Relaxed point defects in ZrSnO4 (Cmmm)

Each is one defect in a periodic cell, named by the atoms that it adds and removes. Nearby atoms may have rearranged, and its site needn't be the most stable one. Unless it was free, the lattice is the bulk crystal's, which may come from another functional.

Sb in place of one Sn atom (O48SbSn11Zr12, charge -1), loosely relaxed in r2SCAN:
72
Lattice="6.7987 -6.8655 0 6.7987 6.8655 0 6.7987 0 9.6543" pbc="T T T"
O 8.862 -3.468 1.601
O 4.734 -3.409 1.6
Sn 6.799 -3.44 1.599
O 1.228 -0.006 1.601
Sb 3.402 -0.005 1.604
O 5.571 -0.006 1.601
O 8.171 -0.009 1.6
Sn 10.199 -0.008 1.598
O 12.227 -0.008 1.6
O 4.735 3.396 1.601
Sn 6.798 3.426 1.599
O 8.863 3.456 1.601
Zr 10.198 -3.45 3.216
O 6.808 -2.121 3.21
O 13.589 -2.121 3.21
O 10.198 -1.334 3.212
Zr 6.814 -0.006 3.212
Zr 13.583 -0.006 3.211
O 10.198 1.322 3.212
O 6.81 2.107 3.21
O 13.587 2.107 3.21
Zr 10.198 3.435 3.22
O 10.198 -5.499 3.37
O 10.199 5.487 3.368
O 8.854 -3.417 4.831
O 11.541 -3.417 4.83
O 5.481 -0.006 4.825
O 8.147 -0.007 4.828
Sn 10.198 -0.006 4.803
O 12.25 -0.007 4.829
O 14.917 -0.007 4.825
Sn 6.798 3.426 4.822
O 8.854 3.402 4.83
O 11.542 3.401 4.83
Sn 13.597 3.426 4.821
Sn 16.997 -0.006 4.875
Zr 10.198 -3.441 6.43
O 6.797 -2.116 6.427
O 13.599 -2.116 6.427
O 10.198 -1.337 6.396
Zr 6.798 -0.007 6.429
Zr 13.598 -0.007 6.429
O 10.198 1.323 6.399
O 6.801 2.102 6.427
O 13.596 2.102 6.427
Zr 10.198 3.424 6.427
O 10.198 -5.543 6.46
O 10.198 5.528 6.457
O 11.545 -3.464 8.024
Sn 13.598 -3.44 8.033
O 15.654 -3.414 8.025
O 8.118 -0.008 8.03
Sn 10.198 -0.007 7.982
O 12.279 -0.009 8.03
O 14.946 -0.007 8.026
O 19.048 -0.007 8.027
Sn 13.597 3.426 8.034
O 15.651 3.401 8.024
O 11.542 3.451 8.024
Sn 16.997 -0.007 8.054
O 10.198 -1.383 9.482
O 10.199 1.366 9.486
O 13.589 -4.76 9.644
Zr 10.198 -3.43 9.633
O 13.607 -2.12 9.644
O 16.997 -1.337 9.641
Zr 13.612 -0.007 9.643
O 16.997 1.32 9.645
O 13.606 2.106 9.644
Zr 10.199 3.414 9.637
O 13.589 4.746 9.644
Zr 13.584 6.859 9.643

Sb in place of one Sn atom (O96SbSn23Zr24, charge +1), relaxed in r2SCAN:
144
Lattice="-13.5973 0 0 -6.7987 -6.8655 9.6543 -6.7987 6.8655 9.6543" pbc="T T T"
O -12.192 0 1.61
Sb -10.198 0.001 1.609
O -8.204 0 1.61
O -5.485 0 1.609
Sn -3.4 0 1.609
O -1.314 0 1.609
O -10.198 -1.294 3.143
O -10.198 1.294 3.144
O -13.591 -2.102 3.214
O -6.805 -2.102 3.214
O -3.4 -1.321 3.214
Zr -13.606 0 3.23
Zr -6.79 0 3.23
O -3.399 1.321 3.214
O -13.591 2.103 3.214
O -6.805 2.102 3.214
O -15.661 -3.432 4.829
Sn -13.597 -3.429 4.826
O -11.529 -3.414 4.816
O -8.867 -3.414 4.816
Sn -6.799 -3.429 4.826
O -4.735 -3.432 4.828
O -14.924 0 4.822
O -12.248 0 4.816
Sn -10.198 0 4.828
O -8.149 0 4.816
O -5.472 0 4.822
Sn -3.399 0 4.822
O -15.661 3.432 4.829
Sn -13.597 3.429 4.826
O -11.529 3.414 4.816
O -8.867 3.414 4.816
Sn -6.799 3.429 4.826
O -4.735 3.432 4.829
Zr -16.997 -3.434 6.435
Zr -10.198 -3.431 6.438
O -13.598 -2.108 6.438
O -6.797 -2.108 6.438
O -16.997 -1.324 6.431
O -10.198 -1.321 6.426
Zr -13.591 0 6.443
Zr -6.805 0 6.443
O -16.997 1.324 6.431
O -10.198 1.322 6.426
O -13.599 2.109 6.438
O -6.798 2.109 6.438
Zr -16.997 3.435 6.435
Zr -10.198 3.431 6.437
Sn -13.598 -3.437 8.046
O -11.534 -3.434 8.044
O -8.862 -3.434 8.044
Sn -6.798 -3.437 8.046
O -19.059 0 8.042
Sn -16.997 0 8.034
O -14.934 0 8.042
O -12.261 0 8.046
Sn -10.198 0 8.044
O -8.135 0 8.046
Sn -13.598 3.437 8.046
O -11.534 3.434 8.044
O -8.862 3.434 8.044
Sn -6.798 3.437 8.046
O -18.328 -3.451 8.056
O -15.665 -3.451 8.056
O -18.328 3.451 8.056
O -15.665 3.451 8.056
O -16.997 -5.57 9.73
O -10.198 -5.545 9.658
O -20.39 -4.763 9.659
O -13.604 -4.763 9.659
Zr -16.997 -3.403 9.658
Zr -10.198 -3.429 9.655
O -20.391 -2.111 9.653
O -13.602 -2.111 9.653
O -16.997 -1.321 9.652
O -10.198 -1.322 9.653
Zr -20.396 0 9.657
Zr -13.598 0 9.657
O -16.997 1.322 9.652
O -10.198 1.322 9.653
O -20.392 2.111 9.653
O -13.602 2.111 9.653
Zr -16.997 3.404 9.658
Zr -10.198 3.429 9.655
O -20.389 4.763 9.659
O -13.604 4.763 9.659
O -10.198 5.545 9.658
O -16.997 5.571 9.73
Sn -20.397 -3.433 11.263
O -18.331 -3.427 11.263
O -15.663 -3.427 11.263
Sn -13.596 -3.433 11.263
O -11.535 -3.434 11.263
O -8.861 -3.434 11.264
O -19.054 0 11.264
Sn -16.997 0 11.264
O -14.94 0 11.264
O -12.263 0 11.264
Sn -10.198 0 11.263
O -8.133 0 11.263
Sn -20.397 3.433 11.263
O -18.331 3.427 11.263
O -15.663 3.427 11.264
Sn -13.596 3.433 11.263
O -11.535 3.434 11.263
O -8.862 3.434 11.264
Zr -16.997 -3.404 12.868
Zr -10.198 -3.429 12.872
O -20.391 -2.111 12.873
O -13.602 -2.111 12.874
O -16.997 -1.322 12.875
O -10.198 -1.322 12.874
Zr -20.396 0 12.87
Zr -13.597 0 12.87
O -16.997 1.322 12.875
O -10.198 1.322 12.874
O -20.392 2.111 12.873
O -13.602 2.111 12.873
Zr -16.997 3.405 12.868
Zr -10.198 3.429 12.872
O -21.733 0 14.481
O -19.059 0 14.485
Sn -16.997 0 14.493
O -14.934 0 14.485
O -12.261 0 14.481
Sn -10.198 0 14.483
O -20.395 -2.108 16.089
O -13.598 -2.108 16.089
O -23.796 -1.321 16.101
O -16.997 -1.324 16.096
Zr -20.402 0 16.085
Zr -13.591 0 16.085
O -23.795 1.321 16.101
O -16.997 1.324 16.096
O -20.395 2.109 16.089
O -13.599 2.109 16.089
O -25.845 0 17.711
Sn -23.796 0 17.701
O -21.746 0 17.711
O -19.069 0 17.705
Sn -16.997 0 17.705
O -14.924 0 17.705
Zr -20.388 0 19.297
Zr -13.606 0 19.297
